Relaxed surfaces of TaTi3N4 (Pm-3m)

Miller indices refer to the conventional cell with roughly a = 4.3 Å. A slab's termination, or an adsorbate's site, needn't be the most stable one. Unless it was free, the lattice is the bulk crystal's, which may come from another functional.

A (100) slab (8 N, 2 Ta and 6 Ti atoms), relaxed in RPBE with the first 8 atoms held:
16
Lattice="4.3219 0 0 0 4.3219 0 0 0 21.3828" pbc="T T F"
N 2.161 0 6.1
N 0 2.161 6.1
Ta 0 0 6.325
Ti 2.161 2.161 6.355
N 0 0 8.361
Ti 2.161 0 8.361
Ti 0 2.161 8.361
N 2.161 2.161 8.361
N 2.161 0 10.527
N 0 2.161 10.527
Ti 2.161 2.161 10.506
Ta 0 0 10.591
Ti 2.161 0 12.578
Ti 0 2.161 12.578
N 2.161 2.161 12.721
N 0 0 12.788

A (100) slab (8 N, 2 Ta and 6 Ti atoms), relaxed in RPBE with the first 8 atoms held:
16
Lattice="4.3219 0 0 0 4.3219 0 0 0 21.3828" pbc="T T F"
N 0 0 6.138
N 2.161 2.161 6.16
Ti 2.161 0 6.317
Ti 0 2.161 6.317
Ta 0 0 8.361
N 2.161 0 8.361
N 0 2.161 8.361
Ti 2.161 2.161 8.361
N 0 0 10.535
N 2.161 2.161 10.526
Ti 2.161 0 10.551
Ti 0 2.161 10.551
Ti 2.161 2.161 12.543
Ta 0 0 12.573
N 2.161 0 12.8
N 0 2.161 12.8

A (100) slab with CO added as an adsorbate (1 C, 16 N, 1 O, 4 Ta and 12 Ti atoms), relaxed in RPBE with the first 16 atoms held:
34
Lattice="4.3219 4.3219 0 -4.3219 4.3219 0 0 0 21.3828" pbc="T T F"
N 0 0 6.138
N 0 4.322 6.138
N -2.161 2.161 6.16
N 2.161 2.161 6.16
Ti 0 2.161 6.317
Ti -2.161 4.322 6.317
Ti 2.161 4.322 6.317
Ti 0 6.483 6.317
Ta 0 0 8.361
Ti -2.161 2.161 8.361
N 0 2.161 8.361
Ti 2.161 2.161 8.361
N -2.161 4.322 8.361
Ta 0 4.322 8.361
N 2.161 4.322 8.361
N 0 6.483 8.361
N 0 0 10.515
N -2.161 2.162 10.539
N 2.161 2.161 10.539
N 0 4.323 10.545
Ti 0 2.102 10.551
Ti -2.22 4.322 10.551
Ti 2.22 4.322 10.55
Ti 0 6.542 10.551
Ti -2.161 2.163 12.549
Ti 2.161 2.162 12.549
Ta 0 4.323 12.554
Ta 0 0.002 12.755
N 0 2.202 12.756
N -2.121 4.323 12.756
N 2.121 4.323 12.755
N 0 6.444 12.755
C -4.319 4.322 14.883
O -4.315 4.321 16.049

A (100) slab with CO added as an adsorbate (1 C, 16 N, 1 O, 4 Ta and 12 Ti atoms), relaxed in RPBE with the first 16 atoms held:
34
Lattice="4.3219 4.3219 0 -4.3219 4.3219 0 0 0 21.3828" pbc="T T F"
N 0 2.161 6.1
N -2.161 4.322 6.1
N 2.161 4.322 6.1
N 0 6.483 6.1
Ta 0 0 6.325
Ta 0 4.322 6.325
Ti -2.161 2.161 6.355
Ti 2.161 2.161 6.355
N 0 0 8.361
N -2.161 2.161 8.361
Ti 0 2.161 8.361
N 2.161 2.161 8.361
Ti -2.161 4.322 8.361
N 0 4.322 8.361
Ti 2.161 4.322 8.361
Ti 0 6.483 8.361
Ti -2.161 2.201 10.522
N 0 2.161 10.537
N -2.161 4.322 10.514
N 2.161 4.322 10.538
Ti -2.161 6.443 10.522
N 0 6.483 10.537
Ta -4.284 4.322 10.581
Ta -0.038 4.322 10.582
Ti 0 2.162 12.587
Ti 2.161 4.322 12.572
Ti 0.001 6.482 12.587
N 2.161 2.191 12.707
Ti -2.159 4.322 12.717
N 0.041 4.322 12.75
N 4.283 4.322 12.749
N 2.162 6.453 12.706
C -2.157 4.322 14.863
O -2.152 4.323 16.021
